Relaxed structures from a DFT study of an adlayer of CH3 on Si-terminated HfSi(210) (axes b < c < a)

They can include metastable forms and reference structures, such as a clean host or a free molecule. Learned potentials proposed many of the starting structures, and made any amorphous part.

A slab (C11H33Hf24Si24), relaxed in rev-vdW-DF2 with the first 20 atoms held:
92
Lattice="11.48 0 0 -4.7718 9.3161 0 0 0 22.5" pbc="T T F"
Si 0.788 1.233 6
Si 4.815 4.577 6
Si -1.598 5.891 6
Si 2.429 9.235 6
Hf 9.566 1.217 6.156
Hf 3.223 2.393 6.156
Hf 7.18 5.875 6.156
Hf 0.837 7.051 6.156
Hf 6.514 2.595 6.669
Hf 0.172 3.771 6.669
Hf 4.129 7.253 6.669
Hf -2.214 8.428 6.669
Si 4.923 0.411 6.825
Si 8.95 3.754 6.825
Si 2.537 5.069 6.825
Si 6.564 8.412 6.825
Si 2.329 3.303 8.543
Si 7.395 4.618 8.543
Si -0.057 7.961 8.543
Si 5.009 9.276 8.543
Hf 0.777 1.099 8.696
Hf 4.7 4.626 8.721
Hf -1.637 5.759 8.735
Hf 2.316 9.303 8.688
Hf 4.036 1.351 9.239
Hf 1.625 6.016 9.235
Hf 9.18 2.495 9.287
Hf 6.81 7.14 9.316
Si 6.477 2.5 9.407
Si 0.068 3.793 9.384
Si 4.099 7.154 9.388
Si -2.291 8.432 9.378
Si -0.063 2.009 11.091
Si 2.6 8.121 11.076
Si 4.913 3.372 11.168
Hf 2.233 3.452 11.207
Hf 7.476 4.463 11.201
Si -2.397 6.701 11.243
Hf -0.092 8.101 11.169
Hf 5.107 9.119 11.192
Hf 1.645 0.092 11.766
Hf 6.788 1.316 11.871
Hf -0.669 4.727 11.889
Hf 4.407 5.944 11.867
Si 1.744 6.1 11.957
Si 4.031 1.295 12.234
Si 9.314 2.462 12.163
Si 6.888 7.165 12.179
H 6.843 4.456 13.244
H 4.332 9.09 13.168
H 1.964 2.993 13.278
C 7.164 3.384 13.279
C 1.121 3.729 13.332
C 4.755 8.057 13.254
H 0.148 7.704 13.406
C 0.997 6.971 13.522
H 6.244 2.903 13.63
H 3.876 7.492 13.606
H 0.332 3.116 13.775
C 1.413 0.267 14.021
H 10.734 1.431 13.978
C 9.797 1.994 13.996
C 7.173 6.6 14.013
H 1.811 7.543 13.974
C 6.883 0.568 14.09
C 4.072 1.74 14.143
H 7.878 3.32 14.108
H 1.425 4.465 14.083
C -1.323 5.177 14.08
C 4.196 5.203 14.07
H 8.111 6.054 14.071
H 5.454 8.082 14.095
H -1.467 6.259 14.231
H 4.944 4.414 14.253
H 3.238 4.739 14.336
H 0.622 6.253 14.253
H 2.864 9.12 14.329
H 5.921 0.12 14.368
H 1.611 1.27 14.424
H 3.261 2.417 14.427
H -2.269 4.705 14.376
H 6.364 5.978 14.4
H -4.354 9.304 14.398
H 9.024 1.37 14.452
H 5.002 2.176 14.508
H -2.637 8.898 14.505
H 9.931 2.888 14.614
H 7.266 7.485 14.65
H 3.928 0.786 14.669
H 7.047 1.373 14.825
H -0.59 4.848 14.837
H 4.373 5.976 14.838

A slab (C11H33Hf24Si24), relaxed in rev-vdW-DF2 with the first 20 atoms held:
92
Lattice="11.48 0 0 -4.7718 9.3161 0 0 0 22.5" pbc="T T F"
Si 0.788 1.233 6
Si 4.815 4.577 6
Si -1.598 5.891 6
Si 2.429 9.235 6
Hf 9.566 1.217 6.156
Hf 3.223 2.393 6.156
Hf 7.18 5.875 6.156
Hf 0.837 7.051 6.156
Hf 6.514 2.595 6.669
Hf 0.172 3.771 6.669
Hf 4.129 7.253 6.669
Hf -2.214 8.428 6.669
Si 4.923 0.411 6.825
Si 8.95 3.754 6.825
Si 2.537 5.069 6.825
Si 6.564 8.412 6.825
Si 2.329 3.303 8.543
Si 7.395 4.618 8.543
Si -0.057 7.961 8.543
Si 5.009 9.276 8.543
Hf 0.772 1.097 8.696
Hf 4.691 4.635 8.703
Hf -1.634 5.763 8.737
Hf 2.309 9.297 8.692
Hf 4.054 1.342 9.249
Hf 1.626 5.983 9.248
Si 6.455 2.536 9.332
Hf 9.158 2.498 9.318
Hf 6.809 7.15 9.314
Si 0.052 3.791 9.383
Si 4.098 7.138 9.372
Si -2.291 8.441 9.378
Si 2.589 7.975 11.05
Si -0.131 2.008 11.059
Si 4.911 3.399 11.13
Hf 2.207 3.489 11.194
Hf 7.463 4.489 11.17
Si -2.386 6.735 11.231
Hf 5.045 9.119 11.212
Hf -0.082 8.191 11.257
Hf 6.724 1.237 11.573
Hf 1.611 0.114 11.758
Hf -0.715 4.719 11.847
Hf 4.418 5.934 11.849
Si 6.904 7.141 12.146
Si 3.919 1.447 12.177
Si 9.096 2.494 12.221
Si 1.676 6.114 12.258
H 1.664 2.682 13.104
H 6.631 4.012 13.124
C 7.279 3.108 13.234
C 1.008 3.582 13.241
H 4.107 9.069 13.182
C 4.693 8.117 13.27
C 1.192 9.2 13.342
H 6.519 2.35 13.529
H 0.436 8.395 13.519
H 0.102 3.098 13.617
H 2.149 8.76 13.637
H 3.961 7.429 13.703
C 1.391 0.21 14.033
H 10.621 1.333 13.961
C 9.704 1.93 14.001
C 4.578 5.144 14.041
C 7.311 6.592 13.961
H 5.46 8.28 14.034
H 5.707 0.608 14.122
C 3.95 1.906 14.078
H 1.415 4.155 14.074
C -1.215 5.284 14.055
H 7.365 5.509 14.074
H 7.854 3.273 14.155
H 3.724 4.479 14.219
H -1.265 6.374 14.214
C 1.773 6.404 14.209
H -3.198 7.007 14.236
H 3.108 2.556 14.332
H 5.457 4.546 14.317
H 1.475 1.225 14.45
H 4.856 2.432 14.394
H -2.202 4.904 14.358
H -4.31 9.11 14.449
H 8.918 1.323 14.476
H 2.414 7.233 14.51
H -2.56 8.94 14.487
H 9.876 2.815 14.63
H 0.765 6.603 14.586
H 3.837 0.985 14.661
H 2.169 5.52 14.712
H 6.548 6.95 14.661
H -0.496 4.893 14.792
H 4.525 5.929 14.814

A slab (C11H33Hf24Si24), relaxed in rev-vdW-DF2 with the first 20 atoms held:
92
Lattice="11.48 0 0 -4.7718 9.3161 0 0 0 22.5" pbc="T T F"
Si 0.788 1.233 6
Si 4.815 4.577 6
Si -1.598 5.891 6
Si 2.429 9.235 6
Hf 9.566 1.217 6.156
Hf 3.223 2.393 6.156
Hf 7.18 5.875 6.156
Hf 0.837 7.051 6.156
Hf 6.514 2.595 6.669
Hf 0.172 3.771 6.669
Hf 4.129 7.253 6.669
Hf -2.214 8.428 6.669
Si 4.923 0.411 6.825
Si 8.95 3.754 6.825
Si 2.537 5.069 6.825
Si 6.564 8.412 6.825
Si 2.329 3.303 8.543
Si 7.395 4.618 8.543
Si -0.057 7.961 8.543
Si 5.009 9.276 8.543
Hf 0.775 1.1 8.726
Hf 4.701 4.619 8.718
Hf -1.615 5.755 8.702
Hf 2.317 9.274 8.721
Hf 1.645 5.998 9.22
Hf 4.015 1.326 9.321
Hf 9.151 2.494 9.27
Hf 6.782 7.158 9.299
Si -2.31 8.418 9.344
Si 6.461 2.488 9.402
Si 0.079 3.781 9.358
Si 4.09 7.143 9.401
Si -0.163 2.055 11.055
Si -2.496 6.682 11.094
Hf 2.244 3.327 11.22
Si 4.946 3.402 11.167
Hf 7.473 4.465 11.197
Si 2.538 7.996 11.154
Hf -0.158 8.069 11.195
Hf 5.09 9.134 11.171
Hf 1.703 0.19 11.636
Hf 6.813 1.239 11.814
Hf -0.8 4.747 11.758
Hf 4.422 5.949 11.863
Si 4.158 1.342 12.244
Si 9.238 2.482 12.241
Si 1.632 5.91 12.175
Si 6.89 7.235 12.241
C 1.387 2.245 13.216
H -1.012 7.485 13.19
C 4.859 7.999 13.242
H 4.432 9.033 13.162
C 7.264 3.306 13.307
H 6.939 4.381 13.263
C -1.311 8.562 13.259
H 0.403 2.605 13.512
H 3.961 7.433 13.54
H 6.346 2.794 13.631
H 2.124 2.922 13.691
H -2.343 8.473 13.659
H 1.507 1.279 13.765
C 6.881 0.357 13.998
H 10.592 1.152 13.973
C 9.756 1.857 14.032
C -1.051 4.978 14.026
C 4.17 1.886 14.117
C 4.531 5.22 14.09
C 1.647 6.358 14.079
H -3.015 6.464 14.087
C 7.459 6.892 14.079
H 5.483 8.021 14.141
H -0.725 8.993 14.076
H 4.182 2.973 14.184
H 7.945 3.266 14.165
H 2.934 8.986 14.219
H 1.211 9.079 14.217
H 5.337 4.51 14.316
H 0.787 6.981 14.343
H -2.031 4.633 14.389
H 3.596 4.708 14.366
H -0.926 5.995 14.428
H 2.546 6.867 14.427
H 8.911 1.345 14.499
H -0.291 4.37 14.55
H 5.055 1.499 14.625
H 1.566 5.407 14.622
H 6.774 6.186 14.565
H 3.297 1.524 14.669
H 10.053 2.699 14.667
H 7.465 7.818 14.679
H 6.936 1.132 14.783
H 4.638 6.029 14.832

A slab (C12H36Hf24Si24), relaxed in rev-vdW-DF2 with the first 20 atoms held:
96
Lattice="11.48 0 0 -4.7718 9.3161 0 0 0 22.5" pbc="T T F"
Si 0.788 1.233 6
Si 4.815 4.577 6
Si -1.598 5.891 6
Si 2.429 9.235 6
Hf 9.566 1.217 6.156
Hf 3.223 2.393 6.156
Hf 7.18 5.875 6.156
Hf 0.837 7.051 6.156
Hf 6.514 2.595 6.669
Hf 0.172 3.771 6.669
Hf 4.129 7.253 6.669
Hf -2.214 8.428 6.669
Si 4.923 0.411 6.825
Si 8.95 3.754 6.825
Si 2.537 5.069 6.825
Si 6.564 8.412 6.825
Si 2.329 3.303 8.543
Si 7.395 4.618 8.543
Si -0.057 7.961 8.543
Si 5.009 9.276 8.543
Hf 0.77 1.1 8.708
Hf 4.697 4.642 8.704
Hf -1.616 5.758 8.708
Hf 2.311 9.3 8.704
Hf 4.031 1.339 9.273
Hf 9.181 2.486 9.281
Hf 1.645 5.997 9.273
Hf 6.796 7.144 9.281
Si 6.472 2.502 9.387
Si 0.072 3.789 9.385
Si 4.086 7.161 9.387
Si -2.314 8.447 9.385
Si -0.047 1.989 11.122
Si 4.936 3.456 11.122
Si -2.433 6.647 11.122
Si 2.55 8.114 11.122
Hf 2.249 3.483 11.196
Hf 7.491 4.454 11.198
Hf -0.137 8.141 11.196
Hf 5.106 9.112 11.198
Hf 1.705 0.067 11.846
Hf 6.788 1.346 11.846
Hf -0.681 4.725 11.846
Hf 4.402 6.004 11.846
Si 4.084 1.469 12.163
Si 9.313 2.465 12.154
Si 1.698 6.127 12.163
Si 6.927 7.123 12.154
H 1.918 2.927 13.215
H 6.835 4.503 13.213
H -0.468 7.585 13.215
H 4.448 9.161 13.213
C 7.104 3.417 13.275
C 1.176 3.765 13.276
C 4.718 8.075 13.275
C -1.21 8.423 13.276
H 6.17 2.981 13.648
H 0.284 3.245 13.643
H 3.784 7.639 13.648
H -2.102 7.903 13.643
C 3.984 2.002 14.029
C 9.694 2.049 14.015
C 1.598 6.66 14.029
C 7.307 6.708 14.015
C 1.141 0.505 14.072
C 6.808 0.625 14.07
H 10.604 1.456 14.054
H 4.145 3.076 14.087
H 7.831 3.339 14.088
H 1.523 4.403 14.092
C -1.246 5.163 14.071
C 4.422 5.283 14.069
H 8.218 6.115 14.055
H 1.759 7.734 14.087
H 5.444 7.998 14.088
H -0.863 9.061 14.092
H 0.168 0.068 14.334
H 5.902 0.057 14.316
H 1.053 1.569 14.327
H 5.257 4.62 14.333
H -2.218 4.725 14.334
H 3.516 4.715 14.316
H -1.333 6.227 14.326
H 2.871 9.279 14.334
H 8.884 1.469 14.461
H 3.004 1.777 14.455
H 6.498 6.128 14.461
H 0.618 6.435 14.455
H 4.746 1.504 14.632
H 9.843 2.954 14.61
H 2.36 6.161 14.633
H 7.457 7.612 14.61
H 1.854 0.088 14.801
H 6.847 1.448 14.802
H -0.533 4.746 14.801
H 4.461 6.106 14.802

A slab (C12H36Hf24Si24), relaxed in rev-vdW-DF2 with the first 20 atoms held:
96
Lattice="11.48 0 0 -4.7718 9.3161 0 0 0 22.5" pbc="T T F"
Si 0.788 1.233 6
Si 4.815 4.577 6
Si -1.598 5.891 6
Si 2.429 9.235 6
Hf 9.566 1.217 6.156
Hf 3.223 2.393 6.156
Hf 7.18 5.875 6.156
Hf 0.837 7.051 6.156
Hf 6.514 2.595 6.669
Hf 0.172 3.771 6.669
Hf 4.129 7.253 6.669
Hf -2.214 8.428 6.669
Si 4.923 0.411 6.825
Si 8.95 3.754 6.825
Si 2.537 5.069 6.825
Si 6.564 8.412 6.825
Si 2.329 3.303 8.543
Si 7.395 4.618 8.543
Si -0.057 7.961 8.543
Si 5.009 9.276 8.543
Hf 0.77 1.099 8.708
Hf 4.697 4.642 8.704
Hf -1.616 5.758 8.708
Hf 2.311 9.3 8.704
Hf 4.031 1.339 9.273
Hf 9.182 2.486 9.281
Hf 1.645 5.997 9.273
Hf 6.796 7.144 9.281
Si 6.473 2.502 9.387
Si 0.072 3.788 9.385
Si 4.087 7.16 9.387
Si -2.313 8.446 9.385
Si -0.047 1.988 11.123
Si 4.936 3.456 11.121
Si -2.433 6.646 11.123
Si 2.55 8.114 11.121
Hf 2.249 3.482 11.196
Hf 7.492 4.453 11.198
Hf -0.137 8.14 11.196
Hf 5.106 9.111 11.198
Hf 1.705 0.066 11.845
Hf 6.788 1.345 11.847
Hf -0.681 4.724 11.845
Hf 4.402 6.004 11.847
Si 4.085 1.467 12.161
Si 9.314 2.464 12.155
Si 1.699 6.125 12.161
Si 6.928 7.122 12.155
H 1.916 2.923 13.216
H 6.841 4.503 13.215
H -0.47 7.581 13.215
H 4.455 9.161 13.215
C 7.1 3.414 13.275
C 1.18 3.766 13.277
C 4.714 8.072 13.275
C -1.206 8.424 13.277
H 6.161 2.986 13.646
H 0.285 3.252 13.646
H 3.776 7.644 13.646
H -2.101 7.91 13.646
C 3.979 2.005 14.025
C 9.694 2.054 14.018
C 1.593 6.663 14.025
C 7.308 6.712 14.017
C 1.137 0.502 14.07
C 6.811 0.627 14.071
H 10.629 1.501 14.063
H 4.096 3.084 14.076
H 7.824 3.329 14.09
H 1.532 4.404 14.092
C -1.249 5.16 14.07
C 4.425 5.285 14.071
H 8.243 6.159 14.063
H 1.71 7.743 14.076
H 5.439 7.987 14.09
H -0.854 9.062 14.092
H 0.157 0.079 14.326
H 5.898 0.072 14.325
H 1.065 1.567 14.329
H 5.251 4.61 14.331
H -2.229 4.737 14.326
H 3.512 4.73 14.325
H -1.321 6.225 14.329
H 2.865 9.268 14.331
H 8.906 1.437 14.455
H 3.012 1.741 14.459
H 6.52 6.096 14.455
H 0.626 6.4 14.459
H 4.766 1.542 14.626
H 9.798 2.962 14.617
H 2.38 6.2 14.626
H 7.412 7.62 14.617
H 1.84 0.072 14.802
H 6.866 1.45 14.802
H -0.545 4.73 14.802
H 4.48 6.108 14.802

A slab (C12H36Hf24Si24), relaxed in rev-vdW-DF2 with the first 20 atoms held:
96
Lattice="11.48 0 0 -4.7718 9.3161 0 0 0 22.5" pbc="T T F"
Si 0.788 1.233 6
Si 4.815 4.577 6
Si -1.598 5.891 6
Si 2.429 9.235 6
Hf 9.566 1.217 6.156
Hf 3.223 2.393 6.156
Hf 7.18 5.875 6.156
Hf 0.837 7.051 6.156
Hf 6.514 2.595 6.669
Hf 0.172 3.771 6.669
Hf 4.129 7.253 6.669
Hf -2.214 8.428 6.669
Si 4.923 0.411 6.825
Si 8.95 3.754 6.825
Si 2.537 5.069 6.825
Si 6.564 8.412 6.825
Si 2.329 3.303 8.543
Si 7.395 4.618 8.543
Si -0.057 7.961 8.543
Si 5.009 9.276 8.543
Hf 0.77 1.1 8.709
Hf 4.697 4.642 8.704
Hf -1.616 5.758 8.709
Hf 2.312 9.301 8.704
Hf 4.033 1.34 9.274
Hf 9.184 2.487 9.281
Hf 1.646 5.998 9.273
Hf 6.797 7.145 9.282
Si 6.474 2.503 9.388
Si 0.074 3.789 9.385
Si 4.088 7.161 9.388
Si -2.312 8.447 9.385
Si -0.043 1.99 11.124
Si 4.939 3.459 11.122
Si -2.43 6.649 11.124
Si 2.554 8.117 11.122
Hf 2.252 3.484 11.196
Hf 7.495 4.455 11.198
Hf -0.134 8.143 11.196
Hf 5.109 9.113 11.197
Hf 1.708 0.069 11.846
Hf 6.793 1.348 11.85
Hf -0.679 4.728 11.846
Hf 4.406 6.006 11.849
Si 4.089 1.468 12.16
Si 9.317 2.467 12.156
Si 1.703 6.125 12.16
Si 6.931 7.123 12.158
H 1.917 2.924 13.215
H 6.851 4.508 13.215
H -0.468 7.583 13.216
H 4.466 9.165 13.215
C 7.102 3.417 13.276
C 1.189 3.773 13.276
C 4.719 8.074 13.275
C -1.198 8.431 13.277
H 6.161 2.995 13.646
H 0.29 3.267 13.646
H 3.777 7.65 13.643
H -2.095 7.924 13.648
C 3.982 2.014 14.022
C 9.7 2.062 14.019
C 1.595 6.671 14.022
C 7.315 6.72 14.02
C 1.142 0.508 14.071
C 6.822 0.632 14.075
H 10.653 1.54 14.067
H 4.064 3.097 14.065
H 7.826 3.329 14.091
H 1.545 4.409 14.091
C -1.245 5.165 14.071
C 4.436 5.291 14.075
H 8.267 6.195 14.067
H 1.676 7.754 14.065
H 5.44 7.986 14.092
H -0.841 9.068 14.092
H 0.155 0.095 14.323
H 5.903 0.09 14.336
H 1.08 1.573 14.333
H 5.255 4.607 14.334
H 3.518 4.748 14.338
H -2.231 4.752 14.323
H -1.307 6.23 14.333
H 2.868 9.263 14.333
H 8.93 1.419 14.452
H 3.028 1.721 14.465
H 6.545 6.079 14.454
H 0.642 6.377 14.465
H 4.789 1.58 14.618
H 9.771 2.971 14.622
H 2.403 6.239 14.619
H 7.39 7.63 14.621
H 1.838 0.068 14.803
H 6.891 1.456 14.804
H -0.548 4.726 14.803
H 4.504 6.115 14.803

A slab (C12H36Hf24Si24), relaxed in rev-vdW-DF2 with the first 20 atoms held:
96
Lattice="11.48 0 0 -4.7718 9.3161 0 0 0 22.5" pbc="T T F"
Si 0.788 1.233 6
Si 4.815 4.577 6
Si -1.598 5.891 6
Si 2.429 9.235 6
Hf 9.566 1.217 6.156
Hf 3.223 2.393 6.156
Hf 7.18 5.875 6.156
Hf 0.837 7.051 6.156
Hf 6.514 2.595 6.669
Hf 0.172 3.771 6.669
Hf 4.129 7.253 6.669
Hf -2.214 8.428 6.669
Si 4.923 0.411 6.825
Si 8.95 3.754 6.825
Si 2.537 5.069 6.825
Si 6.564 8.412 6.825
Si 2.329 3.303 8.543
Si 7.395 4.618 8.543
Si -0.057 7.961 8.543
Si 5.009 9.276 8.543
Hf 0.768 1.12 8.725
Hf 4.711 4.585 8.722
Hf -1.618 5.778 8.725
Hf 2.325 9.243 8.722
Hf 4.025 1.357 9.224
Hf 1.639 6.015 9.224
Hf 9.17 2.503 9.311
Hf 6.785 7.161 9.311
Si 6.486 2.461 9.391
Si 0.075 3.818 9.392
Si 4.1 7.119 9.39
Si -2.311 8.476 9.393
Si -0.144 2.102 11.048
Si -2.529 6.761 11.048
Hf 2.27 3.346 11.196
Si 4.987 3.286 11.165
Hf 7.476 4.475 11.177
Si 2.601 7.944 11.165
Hf -0.115 8.005 11.196
Hf 5.091 9.131 11.177
Hf 6.87 1.155 11.786
Hf 4.486 5.815 11.785
Hf 1.594 0.253 11.871
Hf -0.792 4.911 11.869
Si 4.164 1.248 12.175
Si 9.23 2.584 12.207
Si 1.78 5.907 12.176
Si 6.845 7.241 12.208
H 1.273 3.573 13.034
H -1.111 8.232 13.034
C 1.534 2.485 13.219
H 6.807 4.08 13.189
C -0.85 7.144 13.217
H 4.423 8.742 13.191
C 7.436 3.169 13.262
C 5.049 7.827 13.262
H 0.59 2.143 13.642
H 6.696 2.408 13.587
H -1.794 6.796 13.635
H 4.305 7.071 13.588
H 10.571 0.977 13.735
H 8.184 5.63 13.73
C 6.915 0.069 13.901
C 9.71 1.643 13.852
C 4.529 4.729 13.901
C 7.327 6.3 13.853
H 2.259 2.487 14.03
H 5.28 3.946 14.05
H -0.127 7.144 14.029
H 2.894 8.601 14.05
C 4.353 1.432 14.113
H 3.575 4.212 14.058
C 1.964 6.086 14.114
H 1.189 8.868 14.06
H 8.042 3.318 14.168
C -0.821 4.584 14.194
H 5.657 7.972 14.168
C -3.201 9.242 14.195
H 8.871 1.075 14.258
H 6.489 5.736 14.266
H 5.353 1.719 14.432
H 2.964 6.372 14.436
H -0.246 3.71 14.527
H -2.624 8.37 14.526
H 4.141 0.449 14.551
H 3.679 2.168 14.551
H 9.985 2.407 14.589
H -1.854 4.438 14.56
H 1.751 5.102 14.551
H 1.29 6.821 14.553
H 7.61 7.064 14.587
H -4.234 9.093 14.56
H 7.027 0.746 14.77
H 1.951 0.769 14.783
H -0.437 5.426 14.78
H 4.638 5.406 14.77

A slab (C13H39Hf24Si24), relaxed in rev-vdW-DF2 with the first 20 atoms held:
100
Lattice="11.48 0 0 -4.7718 9.3161 0 0 0 22.5" pbc="T T F"
Si 0.788 1.233 6
Si 4.815 4.577 6
Si -1.598 5.891 6
Si 2.429 9.235 6
Hf 9.566 1.217 6.156
Hf 3.223 2.393 6.156
Hf 7.18 5.875 6.156
Hf 0.837 7.051 6.156
Hf 6.514 2.595 6.669
Hf 0.172 3.771 6.669
Hf 4.129 7.253 6.669
Hf -2.214 8.428 6.669
Si 4.923 0.411 6.825
Si 8.95 3.754 6.825
Si 2.537 5.069 6.825
Si 6.564 8.412 6.825
Si 2.329 3.303 8.543
Si 7.395 4.618 8.543
Si -0.057 7.961 8.543
Si 5.009 9.276 8.543
Hf 0.764 1.105 8.701
Hf 4.706 4.655 8.717
Hf -1.613 5.761 8.703
Hf 2.311 9.295 8.703
Hf 6.792 7.16 9.231
Hf 4.027 1.332 9.303
Hf 9.19 2.477 9.26
Hf 1.656 6.003 9.266
Si 6.473 2.509 9.384
Si 0.074 3.805 9.387
Si 4.102 7.173 9.418
Si -2.319 8.453 9.391
Si -2.561 6.722 11.029
Si -0.078 2.014 11.086
Si 4.913 3.435 11.109
Si 2.55 8.075 11.119
Hf 2.234 3.484 11.22
Hf 7.466 4.44 11.22
Hf -0.153 8.118 11.174
Hf 5.088 9.15 11.188
Hf 6.772 1.294 11.81
Hf -0.754 4.8 11.814
Hf 1.613 0.037 11.881
Hf 4.401 5.988 11.887
Si 9.305 2.462 12.117
Si 4.027 1.444 12.176
Si 1.702 6.132 12.226
H 6.115 5.227 12.696
H 7.803 5.917 12.86
H 1.544 2.76 13.097
H -0.72 7.487 13.087
H 4.13 9.124 13.055
C 7.146 3.266 13.249
C 1.014 3.743 13.196
C 6.746 5.998 13.227
C -1.295 8.45 13.181
Si 6.554 7.88 13.427
H -2.282 8.039 13.49
C 4.658 8.254 13.534
H 0.055 3.378 13.591
H 6.19 3.657 13.599
H 3.919 7.432 13.553
H 7.133 2.236 13.669
H 7.924 3.733 13.86
C 6.604 0.42 14.046
H 10.519 1.449 14.03
C 4.145 2.063 14.004
C 9.629 2.077 14
H 1.488 4.267 14.027
C -1.435 5.314 14.012
C 4.169 5.234 14.146
C 1.495 6.614 14.109
H -0.89 8.955 14.06
H 0.999 9.037 14.137
C 1.438 0.812 14.163
H 5.103 2.516 14.23
H 3.382 2.823 14.18
H 6.746 5.553 14.229
H -1.705 6.359 14.215
H -2.328 4.758 14.337
H 1.915 1.767 14.389
H 3.262 4.667 14.37
H 0.502 6.989 14.362
H 2.219 7.385 14.366
H 2.718 9.178 14.363
H 8.802 1.521 14.45
H 4.988 4.575 14.465
H 0.424 0.94 14.553
H 9.81 2.972 14.605
H 4.644 8.584 14.588
H 3.986 1.25 14.718
H -0.656 5.066 14.753
H 1.692 5.761 14.763
H 1.915 0.109 14.858
H 6.441 1.155 14.854
H 4.182 6.06 14.878
C 6.838 7.775 15.338
H -3.621 7.438 15.577
H 6.135 7.021 15.727
H 6.657 8.72 15.864

A slab (C13H39Hf24Si24), relaxed in rev-vdW-DF2 with the first 20 atoms held:
100
Lattice="11.48 0 0 -4.7718 9.3161 0 0 0 22.5" pbc="T T F"
Si 0.788 1.233 6
Si 4.815 4.577 6
Si -1.598 5.891 6
Si 2.429 9.235 6
Hf 9.566 1.217 6.156
Hf 3.223 2.393 6.156
Hf 7.18 5.875 6.156
Hf 0.837 7.051 6.156
Hf 6.514 2.595 6.669
Hf 0.172 3.771 6.669
Hf 4.129 7.253 6.669
Hf -2.214 8.428 6.669
Si 4.923 0.411 6.825
Si 8.95 3.754 6.825
Si 2.537 5.069 6.825
Si 6.564 8.412 6.825
Si 2.329 3.303 8.543
Si 7.395 4.618 8.543
Si -0.057 7.961 8.543
Si 5.009 9.276 8.543
Hf 0.757 1.102 8.727
Hf 4.698 4.634 8.74
Hf -1.614 5.756 8.74
Hf 2.3 9.287 8.716
Hf 9.182 2.502 9.223
Hf 6.794 7.145 9.23
Hf 4.014 1.329 9.251
Hf 1.647 5.998 9.27
Si 6.448 2.511 9.375
Si 0.076 3.797 9.393
Si 4.077 7.189 9.352
Si -2.3 8.411 9.379
Si -2.626 6.698 11.113
Si 2.528 8.032 11.147
Si -0.156 1.971 11.152
Si 4.89 3.291 11.177
Hf 2.183 3.376 11.242
Hf 7.302 4.535 11.19
Hf -0.172 7.91 11.228
Hf 4.972 9.167 11.19
Hf 4.633 6.02 11.66
Hf 6.745 1.222 11.797
Hf -0.677 4.79 11.787
Hf -3.249 9.276 11.8
Si 9.116 2.532 12.03
Si 3.922 1.151 12.164
Si 1.928 5.996 12.15
C 5.093 7.93 13.142
C 6.323 5.248 13.232
C 1.074 3.62 13.404
H 6.869 4.286 13.421
C -0.786 6.59 13.425
H -0.574 7.7 13.417
H 4.548 8.889 13.372
H 2.159 3.695 13.641
H 6.093 8.024 13.578
H 0.74 2.617 13.703
H 6.876 6.047 13.747
C 9.526 3.31 13.781
H 5.398 5.052 13.823
H -1.837 6.564 13.752
H 4.55 7.233 13.804
H -1.569 4.353 13.867
C 3.95 1.756 14.032
C 2.294 6.357 14.038
C -3.29 8.917 14.034
C 7.026 1.1 14.057
H 0.629 4.329 14.114
H 4.527 2.682 14.151
H 2.434 7.438 14.174
H -1.267 2.667 14.35
H 8.562 3.346 14.308
H -0.173 6.255 14.273
H -3.657 7.922 14.343
H 6.393 0.264 14.412
H 8.041 0.908 14.439
H 2.93 1.914 14.398
H 3.212 5.833 14.355
H 0.828 0.346 14.529
H -2.295 9.012 14.494
H 4.419 0.972 14.642
H 6.662 2.004 14.579
H 1.518 6.026 14.737
H 10.041 0.526 15.6
H 5.564 6.765 15.933
H 2.778 8.114 16.442
C 10.219 0.678 16.676
H -0.191 0.9 16.81
H 9.643 1.564 16.99
C 5.84 6.957 16.981
H 6.932 7.094 17.013
C 3.079 8.213 17.496
H 5.595 6.054 17.562
Si 4.937 8.467 17.655
H 2.524 9.065 17.918
H 2.753 7.304 18.026
C 5.39 8.708 19.465
H 6.474 8.853 19.589
H 9.656 0.273 19.89
H 5.099 7.834 20.069
